Relaxed crystal structures

Sr2CaGe2N2 (P21/m), relaxed in r2SCAN:
{"group": "P2_1/m", "cell": {"a": 8.877, "b": 3.813, "c": 9.43, "beta": 110.76}, "sites": [["Sr", "2e", 0.1248, 0.25, 0.351], ["Sr", "2e", 0.3184, 0.25, 0.9456], ["Ca", "2e", 0.511, 0.25, 0.6603], ["Ge", "2e", 0.7533, 0.25, 0.3505], ["Ge", "2e", 0.9155, 0.25, 0.9436], ["N", "2e", 0.5626, 0.25, 0.1802], ["N", "2e", 0.6749, 0.25, 0.5114]]}

Sr2CaSi2N2 (P21/m), relaxed in r2SCAN:
{"group": "P2_1/m", "cell": {"a": 8.806, "b": 3.803, "c": 9.357, "beta": 111.69}, "sites": [["Sr", "2e", 0.1143, 0.25, 0.354], ["Sr", "2e", 0.3125, 0.25, 0.941], ["Ca", "2e", 0.5238, 0.25, 0.6662], ["Si", "2e", 0.7347, 0.25, 0.3493], ["Si", "2e", 0.9217, 0.25, 0.947], ["N", "2e", 0.5639, 0.25, 0.1821], ["N", "2e", 0.6748, 0.25, 0.5051]]}

Sr2CaSn2N2 (P21/m), relaxed in r2SCAN:
{"group": "P2_1/m", "cell": {"a": 9.245, "b": 3.942, "c": 9.806, "beta": 109.53}, "sites": [["Sr", "2e", 0.1456, 0.25, 0.3588], ["Sr", "2e", 0.3349, 0.25, 0.9493], ["Ca", "2e", 0.505, 0.25, 0.6537], ["Sn", "2e", 0.7689, 0.25, 0.3485], ["Sn", "2e", 0.8974, 0.25, 0.9339], ["N", "2e", 0.5623, 0.25, 0.1746], ["N", "2e", 0.6693, 0.25, 0.5144]]}

Sr2MgGe2N2 (P21/m), relaxed in r2SCAN:
{"group": "P2_1/m", "cell": {"a": 8.716, "b": 3.73, "c": 8.97, "beta": 104.84}, "sites": [["Sr", "2e", 0.137, 0.25, 0.3453], ["Sr", "2e", 0.3251, 0.25, 0.9508], ["Mg", "2e", 0.4973, 0.25, 0.6449], ["Ge", "2e", 0.7468, 0.25, 0.3541], ["Ge", "2e", 0.9185, 0.25, 0.9506], ["N", "2e", 0.5507, 0.25, 0.1987], ["N", "2e", 0.6717, 0.25, 0.5311]]}

Ba2CaGe2N2 (P21/m), relaxed in r2SCAN:
{"group": "P2_1/m", "cell": {"a": 9.375, "b": 3.915, "c": 9.752, "beta": 110.02}, "sites": [["Ba", "2e", 0.1256, 0.25, 0.3522], ["Ba", "2e", 0.3178, 0.25, 0.9476], ["Ca", "2e", 0.5077, 0.25, 0.6524], ["Ge", "2e", 0.7364, 0.25, 0.351], ["Ge", "2e", 0.9223, 0.25, 0.9478], ["N", "2e", 0.5558, 0.25, 0.1896], ["N", "2e", 0.6642, 0.25, 0.5088]]}

Ba3Sn2N2 (P21/m), relaxed in r2SCAN:
{"group": "P2_1/m", "cell": {"a": 9.992, "b": 4.219, "c": 10.519, "beta": 112.67}, "sites": [["Ba", "2e", 0.1318, 0.25, 0.3594], ["Ba", "2e", 0.3273, 0.25, 0.9466], ["Ba", "2e", 0.5204, 0.25, 0.6673], ["Sn", "2e", 0.7587, 0.25, 0.3476], ["Sn", "2e", 0.9077, 0.25, 0.9394], ["N", "2e", 0.5669, 0.25, 0.1704], ["N", "2e", 0.6773, 0.25, 0.5058]]}

Ba2CaSn2N2 (P21/m), relaxed in r2SCAN:
{"group": "P2_1/m", "cell": {"a": 9.64, "b": 4.103, "c": 10.081, "beta": 108.28}, "sites": [["Ba", "2e", 0.1457, 0.25, 0.3591], ["Ba", "2e", 0.3323, 0.25, 0.9522], ["Ca", "2e", 0.5027, 0.25, 0.6463], ["Sn", "2e", 0.7526, 0.25, 0.3475], ["Sn", "2e", 0.909, 0.25, 0.9378], ["N", "2e", 0.5566, 0.25, 0.1823], ["N", "2e", 0.6601, 0.25, 0.5119]]}
